Relaxed crystal structures

CaCu3Sn4O12 (Im-3), relaxed in HSE06:
{"group": "Im-3", "cell": {"a": 7.656}, "sites": [["Ca", "2a", 0, 0, 0], ["Cu", "6b", 0, 0.5, 0.5], ["Sn", "8c", 0.25, 0.25, 0.25], ["O", "24g", 0, 0.1717, 0.3076]]}

Ca3Cu12PdSn16O48 (Fmm2), relaxed in HSE06:
{"group": "Fmm2", "cell": {"a": 15.329, "b": 15.335, "c": 15.298}, "sites": [["Ca", "4a", 0, 0, 0], ["Ca", "8b", 0.25, 0.25, 0.2436], ["Cu", "4a", 0, 0, 0.2476], ["Cu", "4a", 0, 0, 0.7529], ["Cu", "8b", 0.25, 0.25, 0.0027], ["Cu", "8c", 0, 0.2472, 0.0005], ["Cu", "8c", 0, 0.2484, 0.7488], ["Cu", "8d", 0.2492, 0, 0.0018], ["Cu", "8d", 0.2489, 0, 0.7493], ["Pd", "4a", 0, 0, 0.4575], ["Sn", "16e", 0.1227, 0.1229, 0.6238], ["Sn", "16e", 0.1252, 0.1251, 0.1256], ["Sn", "16e", 0.1252, 0.1248, 0.8749], ["Sn", "16e", 0.1273, 0.1278, 0.3764], ["O", "8c", 0, 0.0849, 0.8493], ["O", "8c", 0, 0.086, 0.3464], ["O", "8c", 0, 0.0867, 0.1553], ["O", "8c", 0, 0.0886, 0.6606], ["O", "8d", 0.1474, 0, 0.4194], ["O", "8d", 0.1508, 0, 0.0856], ["O", "8d", 0.1578, 0, 0.9125], ["O", "8d", 0.1623, 0, 0.5922], ["O", "16e", 0.0857, 0.1516, 0.0004], ["O", "16e", 0.0879, 0.1594, 0.5], ["O", "16e", 0.0956, 0.2496, 0.8356], ["O", "16e", 0.0967, 0.2498, 0.6637], ["O", "16e", 0.1636, 0.0954, 0.2517], ["O", "16e", 0.1642, 0.0972, 0.7502], ["O", "16e", 0.2491, 0.164, 0.9063], ["O", "16e", 0.2496, 0.1641, 0.5985]]}

Ca3Cu12Sn16VO48 (Fmm2), relaxed in HSE06:
{"group": "Fmm2", "cell": {"a": 15.312, "b": 15.328, "c": 15.303}, "sites": [["Ca", "4a", 0, 0, 0], ["Ca", "8b", 0.25, 0.25, 0.2431], ["Cu", "4a", 0, 0, 0.2486], ["Cu", "4a", 0, 0, 0.7531], ["Cu", "8b", 0.25, 0.25, 0.0025], ["Cu", "8c", 0, 0.2481, 0.0003], ["Cu", "8c", 0, 0.2483, 0.7485], ["Cu", "8d", 0.2493, 0, 0.5011], ["Cu", "8d", 0.2487, 0, 0.749], ["Sn", "16e", 0.1227, 0.1229, 0.6238], ["Sn", "16e", 0.1251, 0.1249, 0.1251], ["Sn", "16e", 0.1254, 0.1247, 0.8748], ["Sn", "16e", 0.1269, 0.1278, 0.3756], ["V", "4a", 0, 0, 0.4526], ["O", "8c", 0, 0.0854, 0.348], ["O", "8c", 0, 0.0847, 0.8497], ["O", "8c", 0, 0.0865, 0.1552], ["O", "8c", 0, 0.0885, 0.6609], ["O", "8d", 0.1429, 0, 0.4197], ["O", "8d", 0.1508, 0, 0.0844], ["O", "8d", 0.1591, 0, 0.9116], ["O", "8d", 0.162, 0, 0.5921], ["O", "16e", 0.086, 0.1524, 0], ["O", "16e", 0.0865, 0.1569, 0.4997], ["O", "16e", 0.0957, 0.2494, 0.8353], ["O", "16e", 0.0968, 0.2499, 0.6633], ["O", "16e", 0.1638, 0.0953, 0.2511], ["O", "16e", 0.1641, 0.0973, 0.75], ["O", "16e", 0.2495, 0.1642, 0.5981], ["O", "16e", 0.2495, 0.1639, 0.9063]]}

Ca3Cu12FeSn16O48 (Cm), relaxed in HSE06:
{"group": "Cm", "cell": {"a": 15.296, "b": 15.322, "c": 10.785, "beta": 134.78}, "sites": [["Ca", "2a", 0, 0, 0], ["Ca", "4b", 0.0036, 0.2519, 0.5068], ["Cu", "2a", 0.2406, 0, 0.4904], ["Cu", "2a", 0.2411, 0, 0.9952], ["Cu", "2a", 0.4951, 0, 0.5004], ["Cu", "2a", 0.7426, 0, 0.9973], ["Cu", "2a", 0.7459, 0, 0.4965], ["Cu", "2a", 0.9955, 0, 0.4974], ["Cu", "4b", 0.2436, 0.2489, 0.4982], ["Cu", "4b", 0.2439, 0.2487, 0.9925], ["Cu", "4b", 0.4935, 0.251, 0.9949], ["Fe", "2a", 0.5594, 0, 0.0723], ["Sn", "4b", 0.2429, 0.3758, 0.7452], ["Sn", "4b", 0.2457, 0.1226, 0.7475], ["Sn", "4b", 0.247, 0.125, 0.2489], ["Sn", "4b", 0.2501, 0.3708, 0.2525], ["Sn", "4b", 0.4913, 0.1238, 0.7482], ["Sn", "4b", 0.4918, 0.1246, 0.2396], ["Sn", "4b", 0.4939, 0.3745, 0.2441], ["Sn", "4b", 0.4945, 0.3745, 0.7478], ["O", "2a", 0.0588, 0, 0.2932], ["O", "2a", 0.2343, 0, 0.3025], ["O", "2a", 0.2397, 0, 0.67], ["O", "2a", 0.4218, 0, 0.6823], ["O", "2a", 0.5609, 0, 0.2803], ["O", "2a", 0.7444, 0, 0.6761], ["O", "2a", 0.7451, 0, 0.3134], ["O", "2a", 0.9266, 0, 0.6922], ["O", "4b", 0.0622, 0.2509, 0.8072], ["O", "4b", 0.0787, 0.0971, 0.6675], ["O", "4b", 0.0794, 0.3502, 0.1613], ["O", "4b", 0.0799, 0.4038, 0.6722], ["O", "4b", 0.0831, 0.1559, 0.1711], ["O", "4b", 0.1432, 0.4177, 0.001], ["O", "4b", 0.1451, 0.1645, 0.4945], ["O", "4b", 0.1463, 0.0856, 0.9976], ["O", "4b", 0.1456, 0.3371, 0.4924], ["O", "4b", 0.2285, 0.2501, 0.7956], ["O", "4b", 0.2581, 0.2488, 0.1892], ["O", "4b", 0.3323, 0.0889, 0.9939], ["O", "4b", 0.3369, 0.4136, 0.9951], ["O", "4b", 0.3396, 0.3352, 0.499], ["O", "4b", 0.3407, 0.164, 0.4966], ["O", "4b", 0.4007, 0.1625, 0.813], ["O", "4b", 0.4086, 0.35, 0.8281], ["O", "4b", 0.4092, 0.4037, 0.3241], ["O", "4b", 0.4112, 0.095, 0.3264], ["O", "4b", 0.4259, 0.2497, 0.1808]]}

Ca3Cu12MgSn16O48 (Fmm2), relaxed in HSE06:
{"group": "Fmm2", "cell": {"a": 15.302, "b": 15.317, "c": 15.306}, "sites": [["Ca", "4a", 0, 0, 0], ["Ca", "8b", 0.25, 0.25, 0.244], ["Cu", "4a", 0, 0, 0.2501], ["Cu", "4a", 0, 0, 0.7536], ["Cu", "8b", 0.25, 0.25, 0.0026], ["Cu", "8c", 0, 0.2492, 0.0005], ["Cu", "8c", 0, 0.2486, 0.7489], ["Cu", "8d", 0.2488, 0, 0.5011], ["Cu", "8d", 0.2488, 0, 0.7494], ["Mg", "4a", 0, 0, 0.4542], ["Sn", "16e", 0.1228, 0.1231, 0.6244], ["Sn", "16e", 0.1251, 0.1249, 0.1254], ["Sn", "16e", 0.1255, 0.1249, 0.8753], ["Sn", "16e", 0.1265, 0.1273, 0.3756], ["O", "8c", 0, 0.0851, 0.3492], ["O", "8c", 0, 0.0848, 0.8502], ["O", "8c", 0, 0.0864, 0.1557], ["O", "8c", 0, 0.0883, 0.6611], ["O", "8d", 0.1431, 0, 0.4198], ["O", "8d", 0.1514, 0, 0.0845], ["O", "8d", 0.1588, 0, 0.9123], ["O", "8d", 0.1607, 0, 0.5917], ["O", "16e", 0.086, 0.1531, 0.0004], ["O", "16e", 0.0858, 0.1551, 0.5], ["O", "16e", 0.0957, 0.2495, 0.8356], ["O", "16e", 0.0967, 0.2499, 0.6637], ["O", "16e", 0.1639, 0.0953, 0.2511], ["O", "16e", 0.1641, 0.0972, 0.7505], ["O", "16e", 0.2495, 0.1641, 0.5983], ["O", "16e", 0.2498, 0.1638, 0.9064]]}

Ca3Cu12NiSn16O48 (Fmm2), relaxed in HSE06:
{"group": "Fmm2", "cell": {"a": 15.302, "b": 15.338, "c": 15.3}, "sites": [["Ca", "4a", 0, 0, 0], ["Ca", "8b", 0.25, 0.25, 0.2421], ["Cu", "4a", 0, 0, 0.2467], ["Cu", "4a", 0, 0, 0.7525], ["Cu", "8b", 0.25, 0.25, 0.0019], ["Cu", "8c", 0, 0.2471, 0.9996], ["Cu", "8c", 0, 0.248, 0.7476], ["Cu", "8d", 0.2486, 0, 0.5006], ["Cu", "8d", 0.2485, 0, 0.7481], ["Ni", "4a", 0, 0, 0.4415], ["Sn", "16e", 0.1223, 0.1229, 0.6226], ["Sn", "16e", 0.1254, 0.1249, 0.1245], ["Sn", "16e", 0.1255, 0.1245, 0.8739], ["Sn", "16e", 0.1267, 0.1283, 0.3753], ["O", "8c", 0, 0.0843, 0.8493], ["O", "8c", 0, 0.0864, 0.1538], ["O", "8c", 0, 0.086, 0.3458], ["O", "8c", 0, 0.0889, 0.6608], ["O", "8d", 0.1388, 0, 0.4203], ["O", "8d", 0.1511, 0, 0.0836], ["O", "8d", 0.1611, 0, 0.9102], ["O", "8d", 0.1625, 0, 0.592], ["O", "16e", 0.086, 0.1514, 0.9992], ["O", "16e", 0.0873, 0.1591, 0.4989], ["O", "16e", 0.0956, 0.2492, 0.8345], ["O", "16e", 0.0968, 0.2499, 0.1625], ["O", "16e", 0.1637, 0.0952, 0.2507], ["O", "16e", 0.164, 0.0974, 0.7491], ["O", "16e", 0.2494, 0.1642, 0.5975], ["O", "16e", 0.2496, 0.1637, 0.9057]]}

Ca3Cu12RhSn16O48 (P1), relaxed in HSE06:
{"group": "P1", "cell": {"a": 10.817, "b": 10.828, "c": 10.849, "alpha": 120.19, "beta": 89.88, "gamma": 119.93}, "sites": [["Rh", "1a", 0.0479, 0.057, 0.0301], ["Ca", "1a", 0.7618, 0.511, 0.256], ["Ca", "1a", 0.5042, 0.0036, 0.5002], ["Ca", "1a", 0.2581, 0.5088, 0.7555], ["Cu", "1a", 0.252, 0.5011, 0.2503], ["Cu", "1a", 0.2517, -0.0021, 0.2519], ["Cu", "1a", 0.7496, -0.0001, 0.2523], ["Cu", "1a", -0.0008, -0.0034, 0.4987], ["Cu", "1a", 0.0006, 0.5027, 0.5021], ["Cu", "1a", 0.5021, 0.5024, 0.5036], ["Cu", "1a", 0.7485, 0.4965, 0.749], ["Cu", "1a", 0.7471, -0.0013, 0.7467], ["Cu", "1a", 0.2501, 0.0008, 0.7491], ["Cu", "1a", 0.5006, -0.003, -0.0017], ["Cu", "1a", 0.5024, 0.5024, -0.0004], ["Cu", "1a", 0.0005, 0.5008, 0.0009], ["Sn", "1a", 0.3813, 0.2543, 0.128], ["Sn", "1a", 0.1241, 0.2468, 0.3784], ["Sn", "1a", 0.8755, 0.246, 0.1214], ["Sn", "1a", 0.8759, 0.7511, 0.1253], ["Sn", "1a", 0.1275, 0.7495, 0.3763], ["Sn", "1a", 0.8761, 0.7535, 0.6289], ["Sn", "1a", 0.6244, 0.7503, 0.3753], ["Sn", "1a", 0.6275, 0.2519, 0.3737], ["Sn", "1a", 0.8756, 0.2517, 0.6252], ["Sn", "1a", 0.6256, 0.2495, 0.8767], ["Sn", "1a", 0.3776, 0.2502, 0.6253], ["Sn", "1a", 0.3742, 0.7493, 0.6273], ["Sn", "1a", 0.6334, 0.7532, 0.8769], ["Sn", "1a", 0.376, 0.7507, 0.1241], ["Sn", "1a", 0.1204, 0.7512, 0.8779], ["Sn", "1a", 0.1236, 0.2488, 0.8694], ["O", "1a", 0.7342, 0.0005, 0.4339], ["O", "1a", 0.5045, 0.5002, 0.3205], ["O", "1a", 0.3165, 0.4975, 0.5136], ["O", "1a", 0.9297, -0.001, 0.2544], ["O", "1a", 0.9886, 0.8022, 0.318], ["O", "1a", 0.2562, 0.6845, 0.4324], ["O", "1a", 0.0706, 0.2957, 0.2309], ["O", "1a", 0.1837, 0.1875, 0.5089], ["O", "1a", 0.2354, 0.1653, 0.2355], ["O", "1a", 0.0107, 0.3304, 0.5103], ["O", "1a", 0.8214, 0.3283, 0.3164], ["O", "1a", 0.4343, 0.1749, 0.4311], ["O", "1a", 0.4935, 0.5003, 0.6836], ["O", "1a", 0.269, -0.0004, 0.5672], ["O", "1a", 0.0707, 0.0009, 0.7431], ["O", "1a", 0.6839, 0.5008, 0.4859], ["O", "1a", 0.7398, 0.3074, 0.5658], ["O", "1a", 0.0103, 0.1931, 0.6785], ["O", "1a", 0.8156, 0.8057, 0.4884], ["O", "1a", 0.9287, 0.6891, 0.7586], ["O", "1a", 0.9895, 0.6722, 0.4899], ["O", "1a", 0.7495, 0.8206, 0.7486], ["O", "1a", 0.5639, 0.8293, 0.5666], ["O", "1a", 0.1816, 0.6761, 0.6865], ["O", "1a", 0.2248, 0.0043, 0.9365], ["O", "1a", 0.0069, 0.5001, 0.8185], ["O", "1a", 0.8172, 0.4986, 0.0158], ["O", "1a", 0.4302, -0.0005, 0.7495], ["O", "1a", 0.4894, 0.8032, 0.8179], ["O", "1a", 0.7519, 0.6786, 0.9312], ["O", "1a", 0.5678, 0.3016, 0.7371], ["O", "1a", 0.6828, 0.1881, 0.0081], ["O", "1a", 0.7389, 0.1719, 0.7389], ["O", "1a", 0.5084, 0.3273, 0.0089], ["O", "1a", 0.3199, 0.3305, 0.8179], ["O", "1a", 0.9312, 0.1708, 0.9268], ["O", "1a", 0.9948, 0.4979, 0.1821], ["O", "1a", 0.7646, 0.0004, 0.0708], ["O", "1a", 0.5685, 0.001, 0.2579], ["O", "1a", 0.183, 0.5004, 0.9868], ["O", "1a", 0.2393, 0.3069, 0.065], ["O", "1a", 0.5104, 0.1904, 0.1795], ["O", "1a", 0.3165, 0.8089, 0.9894], ["O", "1a", 0.4312, 0.691, 0.2586], ["O", "1a", 0.4919, 0.6744, 0.9898], ["O", "1a", 0.266, 0.8303, 0.2651], ["O", "1a", 0.0702, 0.8175, 0.0734], ["O", "1a", 0.6819, 0.6707, 0.1835]]}

Ca3Cu12CdSn16O48 (Fm-3), relaxed in HSE06:
{"group": "Fm-3", "cell": {"a": 15.307}, "sites": [["Ca", "4a", 0, 0, 0], ["Ca", "8c", 0.25, 0.25, 0.25], ["Cu", "24d", 0, 0.25, 0.25], ["Cu", "24e", 0.2498, 0, 0], ["Cd", "4b", 0.5, 0.5, 0.5], ["Sn", "32f", 0.1251, 0.1251, 0.1251], ["Sn", "32f", 0.3752, 0.3752, 0.3752], ["O", "48h", 0, 0.0859, 0.1537], ["O", "48h", 0, 0.0859, 0.3457], ["O", "96i", 0.0962, 0.2499, 0.3359]]}
